Relaxed surfaces of TaSnCo (F-43m)

Miller indices refer to the conventional cell with roughly a = 5.9 Å. A slab's termination, or an adsorbate's site, needn't be the most stable one. Unless it was free, the lattice is the bulk crystal's, which may come from another functional.

A (111) slab (5 Co, 5 Sn and 5 Ta atoms), relaxed in r2SCAN+rVV10 with the first 7 atoms held:
15
Lattice="4.1729 0 0 -2.0865 3.6139 0 0 0 30.2324" pbc="T T F"
Co 0 0 11.709
Ta 0 2.409 12.561
Sn 0 0 14.264
Co 0 2.409 15.116
Ta 2.086 1.205 15.968
Sn 0 2.409 17.672
Co 2.086 1.205 18.523
Sn 0 2.409 7.527
Co 2.086 1.205 8.327
Ta 0 0 9.112
Sn 2.086 1.205 10.854
Ta 0 0 19.361
Sn 2.086 1.205 21.08
Co 0 0 21.977
Ta 0 2.409 22.698

A (100) slab (10 Co, 10 Sn and 10 Ta atoms), relaxed in r2SCAN+rVV10:
30
Lattice="5.9014 0 0 0 5.9014 0 0 0 29.6536" pbc="T T F"
Co 1.475 4.426 7.52
Sn 3.251 0.3 8.677
Sn 5.601 2.65 8.677
Ta 2.575 3.326 9.185
Ta 0.376 5.526 9.185
Co 1.475 1.475 10.375
Co 4.426 4.426 10.375
Ta 0.05 3 11.773
Ta 2.901 5.852 11.773
Sn 5.86 0.041 11.944
Sn 2.992 2.909 11.944
Co 1.475 4.426 13.331
Co 4.426 1.475 13.361
Ta 0 0 14.827
Sn 2.948 0 14.827
Sn 0.002 2.951 14.827
Ta 2.951 2.951 14.827
Co 1.475 1.475 16.322
Co 4.426 4.426 16.292
Sn 2.992 2.992 17.71
Sn 5.86 5.86 17.71
Ta 2.901 0.049 17.881
Ta 0.05 2.901 17.881
Co 4.426 1.475 19.278
Co 1.475 4.426 19.278
Ta 0.376 0.376 20.469
Ta 2.575 2.575 20.469
Sn 5.601 3.251 20.977
Sn 3.251 5.601 20.977
Co 1.475 1.475 22.134

A (110) slab (7 Co, 7 Sn and 7 Ta atoms), relaxed in r2SCAN+rVV10:
21
Lattice="4.1729 0 0 0 5.9014 0 0 0 27.4188" pbc="T T F"
Sn 0 3.064 7.219
Ta 0 0.044 7.593
Co 2.086 1.439 7.577
Ta 2.086 2.899 9.464
Co 0 4.444 9.503
Sn 2.086 5.854 9.599
Ta 0 0 11.642
Co 2.086 1.459 11.635
Sn 0 2.949 11.597
Ta 2.086 2.936 13.709
Co 0 4.416 13.709
Sn 2.086 5.884 13.709
Ta 0 0 15.777
Co 2.086 1.459 15.784
Sn 0 2.949 15.822
Sn 2.086 5.854 17.82
Co 0 4.444 17.916
Ta 2.086 2.899 17.954
Ta 0 0.044 19.825
Co 2.086 1.439 19.842
Sn 0 3.064 20.2

A (331) slab (10 Co, 10 Sn and 10 Ta atoms), relaxed in r2SCAN+rVV10 with the first 12 atoms held:
30
Lattice="4.1729 0 0 2.0865 9.0947 0 0 0 27.7619" pbc="T T F"
Sn 4.173 3.829 11.512
Co 2.086 2.393 11.85
Ta 4.173 0.957 12.189
Sn 2.086 7.18 12.866
Co 4.173 5.744 13.204
Ta 2.086 4.308 13.542
Sn 2.086 1.436 14.219
Co 0 0 14.558
Ta 4.173 7.659 14.896
Sn 4.173 4.787 15.573
Co 2.086 3.351 15.912
Ta 4.173 1.915 16.25
Sn 4.173 2.744 7.518
Co 2.087 1.355 7.905
Ta 2.086 9.026 8.263
Sn 2.087 6.199 8.629
Co 4.173 4.754 9.153
Ta 2.087 3.362 9.421
Sn 2.086 0.473 10.216
Co 2.086 8.139 10.475
Ta 4.173 6.67 10.783
Sn 2.087 8.131 16.935
Co 4.173 6.722 17.31
Ta 2.086 5.244 17.648
Sn 2.087 2.311 18.229
Co 4.173 0.937 18.654
Ta 4.173 8.58 18.935
Co 2.086 4.195 19.847
Sn 4.172 5.819 19.82
Ta 4.173 2.898 20.133

A (210) slab (20 Co, 20 Sn and 20 Ta atoms), relaxed in r2SCAN+rVV10:
60
Lattice="5.9014 0 0 0 13.196 0 0 0 28.096" pbc="T T F"
Co 4.309 1.926 7.605
Sn 5.776 6.538 7.944
Sn 2.724 13.078 7.907
Ta 5.749 0.1 8.33
Ta 2.897 6.681 8.323
Co 1.61 4.707 8.854
Co 4.474 11.273 8.869
Sn 0.06 2.77 9.344
Sn 2.923 9.319 9.272
Ta 2.992 2.577 9.449
Ta 0 9.169 9.452
Co 1.426 0.666 10.099
Co 4.404 7.279 10.108
Ta 0.073 5.299 10.72
Ta 3.001 11.896 10.695
Sn 3.033 5.251 10.811
Sn 0.053 11.836 10.798
Co 4.468 3.282 11.409
Co 1.488 9.866 11.38
Ta 0.003 1.33 12.058
Sn 2.955 1.313 12.072
Sn 0.01 7.914 12.077
Ta 2.957 7.936 12.058
Co 1.507 5.95 12.723
Co 4.447 12.54 12.733
Ta 2.977 3.948 13.398
Sn 0.03 3.966 13.383
Ta 0.016 10.552 13.399
Sn 2.964 10.563 13.37
Co 4.441 8.58 14.045
Co 1.49 1.976 14.051
Ta 2.966 0.005 14.697
Ta 0.026 6.608 14.698
Sn 2.981 6.591 14.713
Sn 0.013 13.189 14.726
Co 4.457 4.607 15.373
Co 1.496 11.213 15.363
Ta 0.006 2.621 16.038
Sn 2.96 2.642 16.019
Sn 0.004 9.244 16.024
Ta 2.954 9.227 16.038
Co 4.439 0.691 16.716
Co 1.518 7.275 16.687
Sn 0.082 5.306 17.285
Sn 3.004 11.916 17.298
Ta 3.023 5.257 17.376
Ta 0.051 11.857 17.401
Co 1.453 3.278 17.988
Co 4.377 9.891 17.997
Ta 2.951 1.388 18.644
Ta 0.041 7.979 18.647
Sn 5.874 1.238 18.824
Sn 3.011 7.787 18.752
Co 4.561 5.85 19.242
Co 1.524 12.48 19.227
Ta 5.848 3.876 19.773
Ta 2.799 10.457 19.766
Sn 2.825 4.019 20.152
Sn 5.674 10.674 20.189
Co 1.358 8.631 20.491
